Relaxed structures from a DFT study of these cases:
- bulk tetragonal (P4mm) KNbO3; stress-free
- bulk fcc Ag; stress-free
- a shorted capacitor of tetragonal (P4mm) KNbO3 (001) between Ag(001) electrodes; 16 cation planes thick, ending in NbO2 below and KO above, fcc Ag strained to fit the film, abrupt single-domain model

They can include metastable forms, forms that only their symmetry keeps from distorting, and reference structures, such as a clean host or a free molecule. Many lattices were held, and may come from another functional. Learned potentials proposed many of the starting structures, and made any amorphous part.

A periodic stack of film and electrode (10 Ag, 8 K, 8 Nb and 24 O atoms), relaxed in r2SCAN+rVV10 with its third lattice vector free:
50
Lattice="3.9696 0 0 0 3.9696 0 0 1.9848 44.6538" pbc="T T T"
O 0 1.985 1.757
O 1.985 3.97 1.756
Nb 1.985 1.985 1.98
O 1.985 1.985 3.807
K 0 3.97 3.963
O 0 1.985 5.88
O 1.985 3.97 5.881
Nb 1.985 1.985 6.083
O 1.985 1.985 7.915
K 0 3.97 8.067
O 0 1.985 9.986
O 1.985 3.97 9.987
Nb 1.985 1.985 10.186
O 1.985 1.985 12.019
K 0 3.97 12.172
O 0 1.985 14.089
O 1.985 3.97 14.09
Nb 1.985 1.985 14.288
O 1.985 1.985 16.122
K 0 3.97 16.276
O 0 1.985 18.194
O 1.985 3.97 18.195
Nb 1.985 1.985 18.393
O 1.985 1.985 20.227
K 0 3.97 20.381
O 0 1.985 22.303
O 1.985 3.97 22.302
Nb 1.985 1.985 22.501
O 1.985 1.985 24.334
K 0 3.97 24.485
O 0 1.985 26.428
O 1.985 3.97 26.429
Nb 1.985 1.985 26.628
O 1.985 1.985 28.452
K 0 3.97 28.492
Ag 1.985 1.985 31.262
Ag 0 3.97 31.565
Ag 0 1.985 33.519
Ag 1.985 3.97 33.526
Ag 1.985 1.985 35.627
Ag 0 3.97 35.625
Ag 0 1.985 37.726
Ag 1.985 3.97 37.747
Ag 1.985 1.985 39.807
Ag 0 3.97 39.809
O 1.985 1.985 42.266
O 0 3.97 42.262
Nb 1.985 3.97 42.516
O 1.985 3.97 44.326
K 0 1.985 44.496

A periodic stack of film and electrode (10 Ag, 8 K, 8 Nb and 24 O atoms), relaxed in r2SCAN+rVV10 with its third lattice vector free:
50
Lattice="3.9696 0 0 0 3.9696 0 0 1.9848 44.5665" pbc="T T T"
O 1.985 1.985 0.089
K 0 3.97 0.058
Nb 1.985 1.985 1.915
O 0 1.985 2.112
O 1.985 3.97 2.111
K 0 3.97 4.055
O 1.985 1.985 4.202
Nb 1.985 1.985 6.036
O 0 1.985 6.232
O 1.985 3.97 6.231
K 0 3.97 8.152
O 1.985 1.985 8.303
Nb 1.985 1.985 10.138
O 0 1.985 10.334
O 1.985 3.97 10.333
K 0 3.97 12.252
O 1.985 1.985 12.403
Nb 1.985 1.985 14.238
O 0 1.985 14.434
O 1.985 3.97 14.433
K 0 3.97 16.352
O 1.985 1.985 16.502
Nb 1.985 1.985 18.337
O 0 1.985 18.533
O 1.985 3.97 18.532
K 0 3.97 20.451
O 1.985 1.985 20.6
Nb 1.985 1.985 22.434
O 0 1.985 22.635
O 1.985 3.97 22.634
K 0 3.97 24.551
O 1.985 1.985 24.706
Nb 1.985 1.985 26.534
O 0 1.985 26.757
O 1.985 3.97 26.757
K 0 3.97 28.672
O 1.985 1.985 28.841
Nb 1.985 1.985 30.652
O 0 1.985 30.907
O 1.985 3.97 30.903
Ag 0 1.985 33.361
Ag 1.985 3.97 33.362
Ag 1.985 1.985 35.417
Ag 0 3.97 35.436
Ag 0 1.985 37.529
Ag 1.985 3.97 37.527
Ag 1.985 1.985 39.621
Ag 0 3.97 39.628
Ag 0 1.985 41.573
Ag 1.985 3.97 41.884
